Relaxed point defects in Mn5Ga2B2 (Cmce)

Each is one defect in a periodic cell, named by the atoms that it adds and removes. Nearby atoms may have rearranged, and its site needn't be the most stable one. Unless it was free, the lattice is the bulk crystal's, which may come from another functional.

One Ga vacancy (B32Ga31Mn80, net moment 0.3 μB), relaxed in r2SCAN:
143
Lattice="0 11.1165 0 0 -5.5582 -11.041 -13.4778 0 0" pbc="T T T"
Mn -6.754 -2.783 -11.036
Ga -3.611 -2.783 -11.031
Ga -9.865 2.803 -11.031
B -0.006 -3.439 -10.427
B -6.742 -0.635 -10.397
B -13.47 2.152 -10.384
B -6.774 4.924 -10.394
Mn -12.032 -1.815 -10.054
Mn -1.434 -1.805 -10.051
Mn -8.233 -4.574 -10.032
Mn -5.311 -4.582 -10.046
Mn -8.187 0.974 -10.042
Mn -5.296 0.984 -10.047
Mn -1.452 3.75 -10.029
Mn -12.004 3.798 -10.047
Mn -12.019 -4.586 -9.307
Mn -1.459 -4.561 -9.271
Mn -8.184 -1.797 -9.273
Mn -5.3 -1.802 -9.277
Mn -12.032 0.975 -9.28
Mn -1.441 0.976 -9.276
Mn -8.191 3.747 -9.272
Mn -5.298 3.764 -9.288
B -6.738 -3.416 -8.913
B -13.469 -0.642 -8.921
B -6.743 2.146 -8.928
B -0.012 4.931 -8.949
Ga -10.348 -2.82 -8.31
Ga -3.133 -2.763 -8.277
Mn 0 -2.782 -8.285
Ga -9.866 -0.006 -8.274
Mn -6.737 0.002 -8.28
Ga -3.611 0.003 -8.282
Mn -13.464 2.778 -8.278
Ga -10.35 2.771 -8.283
Ga -3.133 2.778 -8.281
Ga -9.879 5.507 -8.342
Mn -6.752 5.559 -8.282
Ga -3.615 5.557 -8.285
B -6.743 -2.143 -7.634
B -13.468 0.633 -7.639
B -6.743 3.42 -7.649
B -0.003 6.197 -7.646
Mn -12.023 -0.986 -7.282
Mn -1.439 -0.978 -7.286
Mn -8.181 1.803 -7.286
Mn -5.297 1.804 -7.285
Mn -12.045 4.582 -7.287
Mn -1.443 4.578 -7.286
Mn -8.188 7.353 -7.277
Mn -5.294 7.357 -7.282
Mn -8.182 -0.976 -6.515
Mn -5.291 -0.978 -6.52
Mn -12.026 1.795 -6.511
Mn -1.439 1.801 -6.522
Mn -8.184 4.577 -6.516
Mn -5.294 4.58 -6.525
Mn -12.04 7.357 -6.523
Mn -1.45 7.359 -6.521
B -0.002 -2.146 -6.165
B -6.739 0.638 -6.163
B -13.473 3.414 -6.164
B -6.738 6.192 -6.165
Ga -10.346 5.57 -5.555
Ga -9.875 -2.779 -5.52
Mn -6.738 -2.779 -5.52
Ga -3.613 -2.779 -5.52
Ga -10.346 -0.012 -5.486
Ga -3.126 0.004 -5.521
Mn -0.002 -0.005 -5.518
Ga -9.863 2.779 -5.52
Mn -6.74 2.779 -5.52
Ga -3.608 2.779 -5.52
Ga -3.126 5.554 -5.52
Mn -0.002 5.563 -5.523
B -6.738 -0.634 -4.876
B -13.473 2.144 -4.877
B -6.739 4.921 -4.878
B -0.002 7.704 -4.876
Mn -12.04 -1.799 -4.518
Mn -1.45 -1.801 -4.52
Mn -8.184 0.981 -4.525
Mn -5.294 0.979 -4.516
Mn -12.026 3.763 -4.53
Mn -1.439 3.758 -4.519
Mn -8.182 6.534 -4.526
Mn -5.291 6.537 -4.521
Mn -8.188 -1.795 -3.764
Mn -5.294 -1.799 -3.759
Mn -12.045 0.976 -3.754
Mn -1.443 0.981 -3.755
Mn -8.181 3.755 -3.755
Mn -5.297 3.755 -3.756
Mn -12.023 6.544 -3.759
Mn -1.439 6.536 -3.754
B -0.003 -0.639 -3.395
B -6.743 2.138 -3.392
B -13.468 4.925 -3.402
B -6.743 7.702 -3.407
Mn -6.752 -0.001 -2.759
Ga -3.615 0.001 -2.756
Mn -13.464 2.781 -2.763
Ga -10.35 2.787 -2.758
Ga -3.133 2.78 -2.76
Ga -9.866 5.564 -2.767
Mn -6.737 5.556 -2.761
Ga -3.611 5.555 -2.759
Ga -3.133 8.321 -2.764
Mn 0 8.34 -2.756
Ga -9.879 0.052 -2.699
Ga -10.348 8.378 -2.731
B -0.012 0.627 -2.092
B -6.743 3.413 -2.113
B -13.469 6.201 -2.12
B -6.738 8.974 -2.128
Mn -8.191 1.811 -1.769
Mn -5.298 1.795 -1.753
Mn -12.032 4.583 -1.761
Mn -1.441 4.582 -1.765
Mn -8.184 7.356 -1.768
Mn -5.3 7.36 -1.764
Mn -1.459 10.119 -1.77
Mn -12.019 10.145 -1.734
Mn -12.004 1.76 -0.994
Mn -1.452 1.809 -1.012
Mn -8.187 4.584 -0.999
Mn -5.296 4.575 -0.994
Mn -12.032 7.373 -0.987
Mn -1.434 7.363 -0.99
Mn -8.233 10.132 -1.009
Mn -5.311 10.14 -0.995
B -13.47 3.406 -0.657
B -6.774 0.634 -0.647
B -6.742 6.193 -0.644
B -0.006 8.997 -0.614
Ga -3.128 0 0
Mn -0.054 0 0
Ga -9.865 2.755 -0.01
Mn -13.473 5.558 0
Ga -10.349 5.558 0
Ga -3.125 5.558 0
Mn -6.754 8.342 -0.005
Ga -3.611 8.341 -0.01
